Relaxed point defects in Rh2Se9Cl6 (I41/a)

Each is one defect in a periodic cell, named by the atoms that it adds and removes. Nearby atoms may have rearranged, and its site needn't be the most stable one. Unless it was free, the lattice is the bulk crystal's, which may come from another functional.

One interstitial Rh atom (Cl24Rh9Se36, charge -2, atomic moments summing to 0.7 μB), relaxed in r2SCAN+rVV10:
69
Lattice="-12.2126 0 0 0 -12.2126 0 -6.1063 -6.1063 11.7714" pbc="T T T"
Se -6.136 -9.033 0.175
Se -11.88 -1.537 0.544
Se -0.518 -4.501 0.657
Se -2.081 -1.281 0.836
Se -10.586 -5.308 1.049
Cl -8.723 -1.687 1.078
Cl -3.615 -4.501 1.173
Cl -4.728 -12.404 1.36
Cl -7.624 -5.865 1.628
Rh -12.852 -11.815 1.653
Se -4.32 -9.005 1.677
Se -7.851 -9.154 1.777
Cl -10.691 -11.144 2.511
Cl -1.57 -7.031 2.564
Rh -10.573 -1.587 2.552
Rh -1.757 -4.669 2.709
Se -7.029 -11.261 2.862
Se -10.144 -3.894 2.921
Se -5.108 -7.006 2.952
Se -2.226 -2.358 2.999
Rh -4.688 -10.855 3.177
Cl -2.206 -10.604 3.262
Rh -7.411 -7.455 3.398
Cl -9.775 -7.645 3.764
Se -12.53 -13.334 3.865
Se -12.096 -4.789 4.204
Cl -8.967 -13.615 4.364
Cl -3.352 -4.761 4.57
Cl -4.719 -12.702 4.653
Cl -7.355 -5.663 4.928
Se -8.1 -11.006 4.958
Se -4.03 -7.377 5.028
Se -4.862 -9.63 5.256
Se -7.156 -8.825 5.358
Se -12.233 -3.059 5.697
Se -6.143 -15.333 6.151
Se -11.029 -9.504 6.408
Se -13.339 -8.72 6.411
Se -14.213 -10.934 6.68
Cl -10.965 -12.658 6.843
Se -10.145 -7.313 6.839
Cl -13.412 -5.61 7.075
Cl -14.986 -13.703 7.206
Cl -9.388 -4.607 7.46
Se -6.195 -13.501 7.627
Se -6.024 -4.819 7.777
Cl -8.497 -10.68 8.032
Cl -15.933 -7.618 8.118
Rh -10.869 -10.87 8.375
Rh -13.564 -7.486 8.472
Se -13.173 -11.332 8.755
Se -16.192 -16.095 8.889
Se -8.169 -14.323 8.896
Se -11.248 -7.065 8.923
Rh -16.528 -13.727 9.08
Cl -16.645 -11.347 9.135
Rh -7.819 -16.667 9.306
Cl -7.771 -6.844 9.574
Se -14.003 -9.309 9.983
Se -10.472 -9.163 10.011
Cl -10.684 -12.457 10.156
Cl -13.742 -5.961 10.302
Cl -14.679 -13.801 10.587
Cl -9.705 -16.497 10.73
Se -7.637 -12.885 10.747
Se -16.586 -17.191 10.911
Se -17.705 -13.733 11.16
Se -6.604 -16.432 11.412
Se -12.252 -9.297 11.551

One interstitial Se atom (Cl24Rh8Se37, charge +2), relaxed in r2SCAN+rVV10:
69
Lattice="-12.2126 0 0 0 -12.2126 0 -6.1063 -6.1063 11.7714" pbc="T T T"
Se -6.109 -12.196 0.011
Se -6.098 -9.43 0.2
Se -0.331 -4.262 0.578
Se -11.694 -1.972 0.567
Se -1.617 -1.042 0.872
Se -10.353 -5.145 0.975
Cl -3.503 -4.224 1.02
Cl -8.602 -1.811 1.148
Cl -7.623 -5.948 1.446
Cl -4.406 -12.539 1.672
Se -7.921 -9.323 1.804
Se -4.309 -9.161 1.793
Cl -1.596 -6.785 2.18
Cl -10.639 -11.584 2.253
Rh -1.69 -4.425 2.549
Rh -10.451 -1.736 2.619
Se -5.146 -7.049 2.823
Se -7.108 -11.327 3.028
Se -2.025 -2.094 2.963
Se -10.062 -4.067 3.061
Rh -7.453 -7.487 3.272
Rh -4.751 -10.878 3.406
Cl -9.817 -7.686 3.619
Cl -2.384 -10.702 3.716
Se -12.155 -4.856 4.132
Se -12.223 -13.519 4.159
Cl -3.314 -4.642 4.297
Cl -8.958 -13.686 4.46
Cl -7.353 -5.642 4.738
Cl -4.797 -12.678 4.904
Se -4.019 -7.321 4.885
Se -8.159 -10.913 5.101
Se -4.942 -9.499 5.347
Se -7.25 -8.712 5.345
Se -12.239 -3.088 5.7
Se -6.088 -15.211 6.081
Se -11.08 -9.591 6.443
Se -13.386 -8.796 6.446
Se -10.17 -7.39 6.687
Se -14.309 -10.974 6.905
Cl -13.52 -5.616 6.883
Cl -10.989 -12.661 7.049
Cl -9.379 -4.613 7.323
Cl -15.011 -13.657 7.488
Se -6.171 -13.443 7.648
Se -6.108 -4.78 7.621
Cl -15.939 -7.587 8.071
Cl -8.516 -10.626 8.163
Rh -13.572 -7.414 8.385
Rh -10.881 -10.817 8.516
Se -8.263 -14.234 8.719
Se -16.3 -16.211 8.812
Se -11.214 -6.975 8.763
Se -13.188 -11.249 8.969
Rh -7.881 -16.566 9.159
Rh -16.637 -13.882 9.232
Cl -7.692 -6.718 9.526
Cl -16.731 -11.522 9.605
Se -14.016 -9.132 9.997
Se -10.407 -8.984 9.985
Cl -13.914 -5.745 10.113
Cl -10.706 -12.36 10.338
Cl -9.724 -16.482 10.636
Cl -14.825 -14.085 10.763
Se -7.972 -13.157 10.806
Se -16.709 -17.263 10.902
Se -6.632 -16.333 11.207
Se -17.995 -14.043 11.204
Se -12.227 -8.874 11.587

One interstitial Se atom (Cl24Rh8Se37, charge +4), loosely relaxed in r2SCAN+rVV10:
69
Lattice="-12.2126 0 0 0 -12.2126 0 -6.1063 -6.1063 11.7714" pbc="T T T"
Se -9.094 -11.331 0.029
Se -5.942 -9.054 0.353
Se -0.41 -4.22 0.591
Se -12.043 -1.853 0.577
Cl -8.821 -1.351 0.834
Se -10.379 -4.978 0.994
Se -1.994 -0.898 1.046
Cl -3.49 -4.337 1.096
Cl -7.659 -5.921 1.442
Cl -4.478 -12.276 1.667
Se -4.179 -8.947 1.894
Cl -10.745 -11.268 1.958
Se -7.682 -9.064 1.962
Cl -1.445 -6.725 2.224
Rh -10.616 -1.479 2.499
Rh -1.685 -4.376 2.608
Se -5.018 -6.85 2.967
Se -10.111 -3.784 3.018
Se -6.901 -11.093 3.093
Se -2.187 -2.079 3.066
Rh -7.338 -7.254 3.422
Rh -4.576 -10.696 3.483
Cl -2.208 -10.57 3.76
Cl -9.707 -7.468 3.774
Se -12.328 -13.396 4.141
Cl -9.015 -13.369 4.219
Se -12.108 -4.7 4.156
Cl -3.201 -4.521 4.461
Cl -7.384 -5.213 4.607
Cl -4.631 -12.501 5.02
Se -3.884 -7.146 5.01
Se -8.015 -10.699 5.139
Se -4.778 -9.336 5.444
Se -7.076 -8.519 5.47
Se -12.145 -15.135 5.711
Se -6.056 -14.926 5.927
Se -11.113 -9.718 6.45
Se -13.459 -8.968 6.596
Se -10.267 -7.49 6.673
Cl -10.895 -12.782 6.996
Se -14.315 -11.148 7.04
Cl -13.586 -5.846 6.995
Cl -9.597 -4.657 7.185
Se -6.328 -4.708 7.18
Cl -14.954 -14.027 7.582
Se -6.075 -13.452 7.764
Cl -8.434 -10.725 8.143
Se -16.419 -16.481 8.418
Cl -16.002 -7.787 8.432
Rh -10.786 -10.964 8.489
Rh -13.607 -7.62 8.555
Se -8.278 -14.268 8.671
Se -11.242 -7.188 8.816
Rh -8.009 -16.609 8.912
Se -13.07 -11.464 9.013
Cl -7.361 -6.811 9.167
Rh -16.623 -14.269 9.268
Cl -16.468 -11.985 9.908
Se -10.335 -9.163 10.002
Se -17.222 -5.866 10.135
Se -13.862 -9.417 10.157
Cl -13.573 -5.767 10.246
Cl -10.507 -12.504 10.294
Cl -9.757 -16.684 10.519
Cl -14.97 -15.017 10.855
Se -7.963 -13.354 10.852
Se -6.816 -16.576 10.984
Se -18.017 -14.4 11.227
Se -12.041 -9.27 11.628

One interstitial Se atom (Cl24Rh8Se37, charge -2), loosely relaxed in r2SCAN+rVV10:
69
Lattice="-12.2126 0 0 0 -12.2126 0 -6.1063 -6.1063 11.7714" pbc="T T T"
Se -6.045 -9.31 0.214
Se -0.304 -4.107 0.471
Se -6.148 -3.364 0.551
Se -11.848 -1.763 0.566
Se -10.35 -4.995 0.842
Cl -3.174 -4.714 0.878
Se -1.885 -0.979 0.944
Cl -8.761 -1.529 1.05
Cl -7.938 -6.158 1.358
Cl -4.517 -12.46 1.569
Se -7.851 -9.275 1.741
Se -4.328 -9.069 1.765
Cl -10.79 -11.395 2.291
Cl -13.386 -6.815 2.294
Rh -1.511 -4.457 2.512
Rh -10.554 -1.542 2.564
Se -5.835 -3.786 2.744
Se -5.347 -6.711 2.763
Se -7.032 -11.269 2.945
Se -10.001 -3.855 2.895
Se -2.144 -2.177 2.958
Rh -4.712 -10.833 3.331
Rh -7.601 -7.459 3.305
Cl -9.943 -7.851 3.633
Cl -2.347 -10.684 3.666
Se -12.34 -13.465 4.141
Se -11.963 -4.77 4.122
Cl -8.995 -13.6 4.39
Cl -3.015 -4.65 4.382
Se -4.089 -7.159 4.763
Cl -7.766 -5.667 4.842
Cl -4.811 -12.663 4.867
Se -8.11 -10.905 5.017
Se -4.886 -9.386 5.226
Se -7.231 -8.708 5.322
Se -12.141 -3.01 5.681
Se -6.141 -15.261 6.014
Se -13.402 -8.751 6.526
Se -11.081 -9.573 6.599
Se -14.27 -10.94 6.876
Cl -11.069 -12.7 7.027
Se -10.173 -7.418 6.975
Cl -13.312 -5.565 6.994
Cl -15.023 -13.747 7.34
Cl -9.453 -4.594 7.431
Se -6.181 -13.493 7.587
Se -6.101 -4.828 7.566
Cl -15.956 -7.422 7.997
Cl -8.537 -10.786 8.136
Rh -13.599 -7.414 8.492
Rh -10.909 -10.901 8.583
Se -16.216 -16.276 8.674
Se -8.232 -14.3 8.751
Se -13.263 -11.157 9.036
Rh -16.61 -13.962 9.117
Se -11.283 -7.142 9.062
Rh -7.833 -16.623 9.166
Cl -16.757 -11.601 9.525
Cl -7.625 -6.774 9.511
Se -14.101 -9.182 10.046
Se -10.505 -9.133 10.204
Cl -10.659 -12.543 10.299
Cl -13.82 -5.819 10.261
Cl -14.757 -14.168 10.556
Cl -9.619 -16.56 10.69
Se -16.517 -17.334 10.766
Se -7.878 -13.195 10.81
Se -6.487 -16.415 11.143
Se -17.894 -14.114 11.142

One interstitial Se atom (Cl24Rh8Se37, charge -4), loosely relaxed in r2SCAN+rVV10:
69
Lattice="-12.2126 0 0 0 -12.2126 0 -6.1063 -6.1063 11.7714" pbc="T T T"
Se -6.069 -9.327 0.252
Se -0.478 -4.521 0.434
Se -6.217 -3.321 0.543
Se -11.624 -1.461 0.519
Se -10.416 -4.941 0.84
Se -1.708 -1.001 0.904
Cl -3.238 -4.897 0.985
Cl -8.697 -1.311 1.145
Cl -7.823 -6.215 1.331
Cl -4.577 -12.414 1.593
Se -7.855 -9.294 1.801
Se -4.333 -9.052 1.775
Rh -10.527 -13.583 2.647
Cl -13.493 -7.01 2.612
Rh -1.526 -4.645 2.586
Cl -10.7 -11.214 2.664
Se -5.77 -3.72 2.704
Se -5.336 -6.71 2.787
Se -9.992 -3.721 2.79
Se -2.062 -2.297 2.816
Se -7.019 -11.273 3.032
Rh -7.573 -7.459 3.331
Rh -4.71 -10.797 3.365
Cl -2.333 -10.641 3.648
Cl -9.929 -7.827 3.665
Se -12.384 -13.451 4.127
Se -11.884 -4.76 4.077
Cl -8.953 -13.589 4.521
Cl -3.064 -4.583 4.499
Se -4.118 -7.098 4.824
Cl -7.757 -5.609 4.786
Cl -4.77 -12.64 4.874
Se -8.066 -10.887 5.116
Se -4.868 -9.356 5.272
Se -7.204 -8.672 5.378
Se -12.131 -3.012 5.631
Se -6.203 -15.27 5.972
Se -13.374 -8.768 6.472
Se -11.071 -9.607 6.59
Se -14.27 -10.954 6.815
Se -10.157 -7.456 6.968
Cl -13.235 -5.577 6.95
Cl -11.101 -12.708 7.051
Cl -14.979 -13.739 7.269
Cl -9.501 -4.612 7.365
Se -6.115 -4.814 7.547
Se -6.198 -13.521 7.563
Cl -15.93 -7.399 7.923
Cl -8.569 -10.78 8.196
Rh -13.58 -7.421 8.436
Se -16.25 -16.296 8.61
Rh -10.953 -10.911 8.6
Se -8.241 -14.29 8.725
Rh -16.574 -13.983 9.037
Se -13.312 -11.154 9.009
Se -11.28 -7.166 9.049
Rh -7.895 -16.612 9.108
Cl -16.695 -11.606 9.434
Cl -7.725 -6.784 9.418
Se -14.143 -9.167 9.986
Se -10.555 -9.166 10.249
Cl -13.831 -5.844 10.201
Cl -10.733 -12.552 10.305
Cl -14.732 -14.268 10.494
Cl -9.701 -16.511 10.625
Se -16.777 -17.596 10.735
Se -7.676 -13.03 10.767
Se -6.58 -16.435 11.098
Se -17.826 -14.138 11.064

One interstitial Se atom (Cl24Rh8Se37, charge +1, atomic moments summing to 0.7 μB), loosely relaxed in r2SCAN+rVV10:
69
Lattice="-12.2126 0 0 0 -12.2126 0 -6.1063 -6.1063 11.7714" pbc="T T T"
Se -6.111 -12.203 0.007
Se -6.103 -8.968 0.228
Se -0.333 -4.284 0.599
Se -11.692 -1.996 0.555
Se -1.619 -1.061 0.867
Se -10.352 -5.162 0.989
Cl -3.493 -4.305 1.064
Cl -8.574 -1.877 1.143
Cl -7.644 -5.848 1.532
Cl -4.362 -12.431 1.61
Se -7.884 -9.162 1.78
Se -4.327 -8.995 1.788
Cl -10.62 -11.588 2.206
Cl -1.558 -6.798 2.245
Rh -1.675 -4.434 2.584
Rh -10.437 -1.741 2.592
Se -7.078 -11.241 2.899
Se -5.136 -6.96 2.941
Se -2.024 -2.098 2.967
Se -10.052 -4.061 3.06
Rh -4.742 -10.801 3.338
Rh -7.461 -7.403 3.344
Cl -2.377 -10.63 3.662
Cl -9.828 -7.591 3.669
Se -12.209 -13.516 4.141
Se -12.134 -4.849 4.159
Cl -8.914 -13.666 4.402
Cl -3.254 -4.595 4.378
Cl -4.821 -12.638 4.816
Cl -7.362 -5.569 4.823
Se -8.169 -10.887 4.984
Se -4.054 -7.306 5.009
Se -4.972 -9.494 5.337
Se -7.286 -8.703 5.359
Se -12.201 -3.066 5.706
Se -6.127 -15.235 6.077
Se -11.042 -9.596 6.429
Se -13.357 -8.805 6.446
Se -14.276 -10.993 6.777
Se -10.16 -7.411 6.801
Cl -10.965 -12.73 6.96
Cl -13.505 -5.663 6.97
Cl -15.072 -13.704 7.407
Cl -9.416 -4.632 7.382
Se -6.193 -13.453 7.625
Se -6.12 -4.786 7.641
Cl -8.497 -10.709 8.117
Cl -15.949 -7.669 8.123
Rh -10.864 -10.899 8.441
Rh -13.583 -7.501 8.448
Se -8.277 -14.239 8.722
Se -16.306 -16.204 8.816
Se -13.19 -11.338 8.843
Se -11.248 -7.057 8.887
Rh -7.892 -16.559 9.191
Rh -16.652 -13.867 9.2
Cl -16.77 -11.504 9.539
Cl -7.711 -6.713 9.576
Se -14.001 -9.305 9.999
Se -10.445 -9.139 10.004
Cl -13.966 -5.869 10.175
Cl -10.683 -12.453 10.254
Cl -9.754 -16.422 10.642
Cl -14.834 -13.998 10.72
Se -7.975 -13.141 10.795
Se -16.71 -17.242 10.916
Se -6.636 -16.307 11.228
Se -17.994 -14.019 11.184
Se -12.224 -9.333 11.558

One interstitial Se atom (Cl24Rh8Se37, charge -1, atomic moments summing to 0.7 μB), loosely relaxed in r2SCAN+rVV10:
69
Lattice="-12.2126 0 0 0 -12.2126 0 -6.1063 -6.1063 11.7714" pbc="T T T"
Se -6.092 -2.97 0.105
Se -6.132 -9.108 0.215
Se -12.504 -4.322 0.611
Se -11.83 -1.96 0.606
Cl -3.255 -5.009 0.945
Se -1.822 -1.134 0.911
Se -10.3 -5.128 1.001
Cl -8.663 -1.77 1.082
Cl -4.532 -12.194 1.426
Cl -7.629 -5.889 1.534
Se -7.901 -9.191 1.772
Se -4.361 -9.025 1.777
Cl -10.696 -11.524 2.174
Se -4.954 -2.883 2.244
Cl -13.416 -6.968 2.486
Rh -1.612 -4.615 2.583
Rh -10.504 -1.671 2.575
Se -7.097 -11.253 2.899
Se -2.307 -2.311 2.932
Se -5.162 -7.016 2.953
Se -10.044 -3.972 3.049
Rh -4.777 -10.804 3.329
Rh -7.483 -7.444 3.349
Cl -2.414 -10.655 3.639
Cl -9.842 -7.597 3.703
Se -12.327 -13.484 4.076
Se -12.081 -4.794 4.233
Cl -8.943 -13.619 4.378
Cl -3.197 -4.781 4.397
Cl -4.853 -12.696 4.742
Cl -7.372 -5.601 4.823
Se -8.222 -10.952 4.951
Se -4.104 -7.382 5.042
Se -5.018 -9.565 5.379
Se -7.321 -8.758 5.352
Se -12.173 -15.161 5.692
Se -6.125 -15.267 6.047
Se -13.387 -8.744 6.443
Se -11.078 -9.547 6.564
Se -14.253 -10.954 6.727
Cl -10.993 -12.65 6.99
Se -10.188 -7.379 6.973
Cl -13.387 -5.558 7.016
Cl -15.081 -13.718 7.376
Cl -9.415 -4.61 7.371
Se -6.181 -13.488 7.602
Se -6.082 -4.816 7.617
Cl -15.989 -7.471 7.991
Cl -8.543 -10.712 8.179
Rh -13.636 -7.452 8.449
Rh -10.924 -10.888 8.545
Se -16.224 -16.243 8.745
Se -8.254 -14.292 8.713
Se -13.294 -11.206 8.902
Se -11.328 -7.094 9.022
Rh -7.858 -16.604 9.162
Rh -16.649 -13.926 9.177
Cl -16.824 -11.566 9.523
Cl -7.673 -6.75 9.54
Se -14.179 -9.274 9.926
Cl -10.732 -12.542 10.245
Se -10.5 -9.143 10.168
Cl -13.889 -5.899 10.26
Cl -9.704 -16.453 10.627
Cl -14.826 -14.013 10.688
Se -16.571 -17.307 10.829
Se -7.944 -13.185 10.773
Se -6.551 -16.398 11.174
Se -17.971 -14.089 11.175

One interstitial Cl atom (Cl25Rh8Se36, charge +1), loosely relaxed in r2SCAN+rVV10:
69
Lattice="-12.2126 0 0 0 -12.2126 0 -6.1063 -6.1063 11.7714" pbc="T T T"
Se -6.16 -9.092 0.195
Se -0.365 -4.278 0.615
Se -11.806 -1.97 0.577
Se -1.805 -1.132 0.923
Se -10.39 -5.168 1.004
Cl -3.52 -4.382 1.092
Cl -8.62 -1.895 1.12
Cl -1.2 -10.102 1.202
Cl -4.52 -12.381 1.446
Cl -7.683 -5.871 1.564
Se -4.389 -9.072 1.743
Se -7.91 -9.181 1.776
Cl -10.543 -11.613 2.125
Cl -1.525 -6.813 2.217
Rh -1.698 -4.463 2.606
Rh -10.475 -1.743 2.577
Se -7.094 -11.268 2.856
Se -5.159 -7.026 2.909
Se -2.118 -2.148 3.021
Se -10.091 -4.06 3.061
Rh -4.774 -10.87 3.285
Rh -7.474 -7.442 3.358
Cl -2.411 -10.723 3.729
Cl -9.835 -7.603 3.752
Se -12.257 -13.523 4.117
Se -12.157 -4.855 4.186
Cl -8.925 -13.708 4.378
Cl -3.265 -4.695 4.404
Cl -4.867 -12.745 4.722
Se -8.176 -10.97 4.938
Cl -7.351 -5.626 4.864
Se -4.057 -7.392 4.96
Se -4.976 -9.582 5.313
Se -7.274 -8.784 5.339
Se -12.204 -3.048 5.708
Se -6.1 -15.285 6.053
Se -11.102 -9.517 6.484
Se -13.414 -8.73 6.526
Cl -10.966 -12.66 6.922
Se -14.291 -10.939 6.853
Se -10.204 -7.338 6.866
Cl -13.497 -5.595 7.088
Cl -15.024 -13.655 7.336
Cl -9.343 -4.578 7.379
Se -6.173 -13.437 7.528
Se -6.079 -4.799 7.66
Cl -8.507 -10.669 8.079
Cl -15.976 -7.635 8.156
Rh -10.864 -10.864 8.456
Rh -13.63 -7.458 8.54
Se -16.19 -16.164 8.719
Se -8.247 -14.194 8.682
Se -13.175 -11.291 8.896
Se -11.278 -7.053 8.955
Rh -16.621 -13.811 9.113
Rh -7.883 -16.517 9.204
Cl -16.786 -11.455 9.439
Cl -7.705 -6.659 9.644
Se -10.461 -9.12 10.047
Se -14.01 -9.271 10.077
Cl -10.636 -12.458 10.226
Cl -13.93 -5.857 10.35
Cl -9.79 -16.349 10.567
Cl -14.818 -13.899 10.653
Se -7.947 -13.087 10.744
Se -16.193 -17.35 10.785
Se -6.376 -16.22 11.033
Se -17.922 -13.885 11.097
Se -12.226 -9.188 11.616

One interstitial Cl atom (Cl25Rh8Se36, charge +3), loosely relaxed in r2SCAN+rVV10:
69
Lattice="-12.2126 0 0 0 -12.2126 0 -6.1063 -6.1063 11.7714" pbc="T T T"
Se -6.141 -9.173 0.19
Se -12.422 -4.136 0.636
Se -11.743 -1.82 0.692
Cl -3.108 -3.236 0.924
Se -10.262 -5.102 1.017
Cl -8.625 -1.776 1.053
Se -2.064 -1.136 1.077
Cl -1.271 -10.747 1.181
Cl -4.531 -12.433 1.496
Cl -7.688 -5.877 1.526
Se -4.359 -9.103 1.721
Se -7.896 -9.221 1.778
Cl -1.702 -6.522 2.01
Cl -10.449 -11.541 2.328
Rh -1.605 -4.242 2.656
Rh -10.358 -1.687 2.662
Se -5.151 -7.041 2.83
Se -7.077 -11.255 2.927
Se -10.006 -4.023 3.109
Rh -4.739 -10.876 3.317
Rh -7.457 -7.444 3.317
Se -1.91 -1.991 3.456
Cl -2.369 -10.837 3.741
Cl -9.817 -7.623 3.687
Se -12.13 -4.842 4.187
Cl -3.368 -4.518 4.225
Se -11.978 -13.428 4.307
Cl -8.754 -13.731 4.409
Cl -4.868 -12.717 4.796
Cl -7.323 -5.617 4.804
Se -4.005 -7.351 4.865
Se -8.083 -10.922 5.049
Se -4.906 -9.52 5.29
Se -7.215 -8.723 5.342
Se -12.212 -3.092 5.789
Se -6.113 -15.345 6.093
Se -11.164 -9.668 6.384
Se -13.479 -8.897 6.436
Se -10.277 -7.454 6.644
Se -14.349 -11.099 6.901
Cl -13.625 -5.693 6.865
Cl -10.921 -12.848 7.12
Cl -9.353 -4.717 7.334
Cl -15.095 -13.738 7.461
Se -6.093 -4.932 7.612
Se -6.192 -13.57 7.659
Cl -8.527 -10.693 8.065
Cl -16.032 -7.738 8.069
Rh -10.879 -10.886 8.443
Rh -13.685 -7.529 8.379
Se -16.22 -16.282 8.71
Se -8.269 -14.351 8.741
Se -11.34 -7.061 8.722
Se -13.179 -11.355 8.929
Rh -7.908 -16.698 9.19
Rh -16.647 -13.972 9.257
Cl -16.814 -11.631 9.652
Cl -7.798 -6.849 9.714
Se -10.523 -9.038 9.88
Se -14.047 -9.288 9.985
Cl -13.874 -5.886 10.184
Cl -10.552 -12.205 10.427
Cl -9.826 -16.501 10.532
Se -16.071 -17.563 10.694
Cl -14.828 -14.054 10.751
Se -7.935 -13.272 10.826
Se -6.362 -16.526 10.946
Se -17.973 -14.163 11.253
Se -12.267 -9.04 11.491

One interstitial Cl atom (Cl25Rh8Se36, charge -1), loosely relaxed in r2SCAN+rVV10:
69
Lattice="-12.2126 0 0 0 -12.2126 0 -6.1063 -6.1063 11.7714" pbc="T T T"
Se -6.252 -3.031 0.111
Se -6.105 -9.142 0.215
Se -12.488 -4.313 0.56
Se -11.838 -1.955 0.565
Cl -3.208 -4.903 0.869
Se -1.85 -1.125 0.905
Se -10.285 -5.129 0.974
Cl -8.713 -1.7 1.108
Cl -4.426 -12.183 1.43
Cl -7.652 -5.943 1.513
Se -7.859 -9.249 1.782
Se -4.329 -9.016 1.765
Cl -10.782 -11.52 2.209
Cl -13.435 -6.949 2.405
Cl -5.354 -3.008 2.391
Rh -1.58 -4.587 2.546
Rh -10.56 -1.661 2.572
Se -7.007 -11.294 2.914
Se -5.154 -6.997 2.92
Se -2.217 -2.293 2.929
Se -10.043 -3.964 3.02
Rh -4.703 -10.79 3.338
Rh -7.475 -7.465 3.338
Cl -2.344 -10.601 3.658
Cl -9.831 -7.637 3.704
Se -12.398 -13.545 4.083
Se -12.057 -4.841 4.195
Cl -9.031 -13.622 4.4
Cl -3.151 -4.778 4.363
Cl -4.734 -12.652 4.791
Cl -7.379 -5.62 4.807
Se -8.163 -10.965 4.949
Se -4.062 -7.34 4.997
Se -7.276 -8.77 5.342
Se -4.959 -9.532 5.371
Se -12.227 -3.025 5.692
Se -6.083 -15.259 6.008
Se -13.372 -8.735 6.484
Se -11.071 -9.556 6.604
Se -14.275 -10.927 6.794
Cl -11.061 -12.66 6.992
Se -10.161 -7.401 7.024
Cl -13.378 -5.558 7.023
Cl -9.407 -4.619 7.337
Cl -15.027 -13.716 7.395
Se -6.156 -13.484 7.569
Se -6.075 -4.807 7.586
Cl -15.975 -7.467 8.01
Cl -8.583 -10.726 8.202
Rh -13.618 -7.427 8.481
Rh -10.957 -10.904 8.58
Se -16.23 -16.236 8.743
Se -8.243 -14.277 8.668
Se -13.309 -11.218 8.95
Rh -7.856 -16.588 9.127
Se -11.314 -7.099 9.062
Rh -16.632 -13.916 9.163
Cl -16.794 -11.553 9.513
Cl -7.687 -6.734 9.549
Se -14.136 -9.215 9.987
Cl -10.749 -12.571 10.262
Se -10.58 -9.181 10.252
Cl -13.882 -5.859 10.278
Cl -9.71 -16.42 10.577
Cl -14.838 -14.03 10.704
Se -7.949 -13.17 10.737
Se -16.594 -17.306 10.82
Se -6.568 -16.385 11.149
Se -17.979 -14.078 11.143

One interstitial Cl atom (Cl25Rh8Se36, charge -3), loosely relaxed in r2SCAN+rVV10:
69
Lattice="-12.2126 0 0 0 -12.2126 0 -6.1063 -6.1063 11.7714" pbc="T T T"
Se -6.134 -8.769 0.247
Cl -6.753 -11.865 0.542
Se -0.456 -4.25 0.664
Se -11.622 -1.996 0.671
Se -10.705 -5.497 1.003
Se -1.435 -0.767 1.078
Cl -3.574 -4.117 1.151
Cl -8.549 -2.217 1.239
Cl -3.993 -12.333 1.573
Cl -7.713 -5.842 1.614
Se -4.304 -8.951 1.717
Se -7.813 -9.143 1.847
Cl -10.413 -11.639 2.28
Cl -1.691 -6.754 2.341
Rh -1.753 -4.367 2.677
Rh -10.357 -1.812 2.702
Se -6.94 -11.328 2.785
Se -5.1 -6.948 2.947
Se -10.096 -4.133 3.128
Se -1.992 -2.045 3.09
Rh -4.628 -10.785 3.25
Rh -7.411 -7.396 3.407
Cl -2.258 -10.527 3.638
Cl -9.784 -7.595 3.754
Se -12.14 -13.539 4.21
Se -12.154 -4.832 4.193
Cl -3.362 -4.505 4.447
Cl -8.805 -13.701 4.477
Cl -4.748 -12.617 4.758
Cl -7.308 -5.551 4.878
Se -4.011 -7.304 5.005
Se -8.083 -10.807 5.087
Se -4.889 -9.513 5.28
Se -7.18 -8.706 5.432
Se -12.176 -3.075 5.781
Se -6.214 -15.244 6.134
Se -13.27 -8.977 6.267
Se -10.928 -9.663 6.405
Se -14.151 -11.165 6.61
Se -10.224 -7.378 6.731
Cl -13.67 -5.842 6.758
Cl -10.771 -12.788 7.045
Cl -15.079 -13.85 7.269
Cl -9.512 -4.618 7.261
Se -6.285 -13.455 7.664
Se -6.103 -4.797 7.692
Cl -16.049 -7.93 7.968
Rh -13.684 -7.676 8.243
Cl -8.426 -10.64 8.422
Rh -10.803 -10.901 8.469
Se -13.132 -11.431 8.731
Se -11.412 -7.093 8.759
Se -16.343 -16.111 8.919
Se -8.254 -14.366 8.924
Rh -7.973 -16.747 9.141
Rh -16.646 -13.733 9.127
Cl -16.679 -11.348 9.098
Cl -7.894 -6.916 9.268
Se -14.053 -9.41 9.865
Cl -14.175 -6.104 9.871
Se -10.515 -9.07 9.974
Cl -10.74 -12.384 10.353
Cl -9.894 -16.556 10.529
Cl -14.79 -13.813 10.636
Se -16.836 -17.318 10.866
Se -7.831 -13.218 10.923
Se -6.842 -16.645 11.264
Se -17.741 -13.742 11.268
Se -12.332 -9.223 11.46
